Relaxed structures from a DFT study of Co vacancy in CoSi (P213)

They can include metastable forms and reference structures, such as a clean host or a free molecule. Learned potentials proposed many of the starting structures, and made any amorphous part.

A periodic cell (Co63Si64), relaxed in r2SCAN:
127
Lattice="8.7646 8.7646 0 8.7646 0 8.7646 8.7646 -8.7646 0" pbc="T T T"
Co 5.018 -3.746 0.638
Co 9.394 -3.739 0.644
Co 13.784 -3.744 0.635
Co 5.025 0.644 0.63
Co 9.402 0.638 0.638
Co 13.781 0.639 0.633
Co 9.397 5.017 0.639
Si 10.263 -5.874 0.684
Si 5.884 -1.506 0.682
Si 10.269 -1.504 0.685
Si 14.647 -1.504 0.68
Si 5.89 2.879 0.683
Si 10.27 2.876 0.687
Si 14.657 2.872 0.688
Si 10.232 7.3 0.651
Co 12.508 -5.934 1.546
Si 7.254 -3.694 1.504
Si 11.638 -3.698 1.505
Co 3.742 -1.554 1.55
Co 16.908 -1.531 1.539
Si 2.89 0.684 1.499
Si 7.26 0.685 1.505
Si 11.64 0.687 1.506
Si 16.064 0.651 1.468
Si 7.257 5.067 1.505
Si 11.63 5.075 1.502
Co 8.158 -5.982 1.552
Co 8.123 -1.553 1.551
Co 12.505 -1.554 1.553
Co 8.126 2.83 1.553
Co 12.508 2.832 1.553
Co 10.31 -5.021 2.831
Co 14.697 -5.021 2.83
Co 5.935 -0.639 2.827
Co 10.317 -0.639 2.83
Co 14.698 -0.639 2.822
Co 19.081 -0.606 2.782
Co 10.317 3.744 2.833
Co 14.71 3.741 2.822
Si 9.447 -2.874 2.88
Si 13.832 -2.876 2.874
Si 5.066 1.505 2.874
Si 9.451 1.506 2.876
Si 13.839 1.502 2.866
Si 18.213 1.499 2.89
Si 9.451 5.893 2.872
Si 13.831 5.888 2.875
Co 11.595 -7.218 3.744
Si 12.46 -5.069 3.696
Co 7.209 -2.827 3.745
Co 11.594 -2.831 3.743
Co 15.979 -2.821 3.735
Si 8.078 -0.688 3.698
Si 12.46 -0.686 3.697
Si 16.849 -0.675 3.682
Co 15.975 1.55 3.743
Co 7.21 1.553 3.741
Co 11.597 1.553 3.744
Si 8.078 3.697 3.696
Si 12.46 3.696 3.696
Si 16.84 3.697 3.697
Co 11.586 5.946 3.741
Si 12.461 8.076 3.697
Co 13.785 -8.129 5.02
Co 9.4 -3.744 5.021
Co 13.785 -3.744 5.021
Co 18.167 -3.746 5.019
Co 9.403 0.633 5.017
Co 13.783 0.638 5.019
Co 18.173 0.63 5.025
Co 13.782 5.018 5.018
Si 14.653 -5.89 5.068
Si 10.269 -1.507 5.067
Si 14.649 -1.506 5.065
Si 19.033 -1.51 5.07
Si 10.266 2.866 5.075
Si 14.652 2.875 5.067
Si 19.033 2.874 5.067
Si 14.657 7.259 5.075
Co 12.507 -5.935 5.933
Co 16.89 -5.943 5.934
Si 11.638 -3.696 5.889
Si 16.023 -3.7 5.886
Co 16.89 -1.555 5.931
Co 21.274 -1.555 5.937
Co 12.499 -1.549 5.943
Si 7.26 0.68 5.883
Si 11.636 0.688 5.893
Si 16.023 0.682 5.885
Si 20.408 0.683 5.89
Co 12.505 2.822 5.946
Co 16.89 2.827 5.935
Si 11.639 5.067 5.888
Si 16.023 5.075 5.893
Co 8.135 -1.547 5.95
Co 14.707 -5.029 7.215
Co 19.078 -5.022 7.211
Co 10.303 -0.621 7.234
Co 14.695 -0.639 7.209
Co 19.08 -0.641 7.212
Co 23.479 -0.629 7.218
Co 14.701 3.745 7.21
Co 19.081 3.741 7.211
Si 13.829 -2.879 7.259
Si 18.21 -2.88 7.258
Si 9.415 1.468 7.3
Si 13.834 1.504 7.255
Si 18.213 1.505 7.261
Si 22.596 1.505 7.258
Si 13.839 5.893 7.259
Si 18.209 5.883 7.261
Co 15.998 -7.225 8.144
Si 16.854 -5.083 8.085
Co 11.586 -2.83 8.126
Co 15.973 -2.834 8.126
Co 20.356 -2.829 8.126
Si 12.446 -0.68 8.09
Si 16.841 -0.688 8.077
Si 21.226 -0.686 8.077
Co 15.976 1.551 8.124
Co 20.358 1.553 8.126
Si 12.461 3.697 8.076
Si 16.841 3.698 8.079
Si 21.226 3.696 8.079
Co 15.982 5.95 8.135
Si 16.904 8.14 8.14
Co 11.546 1.552 8.159
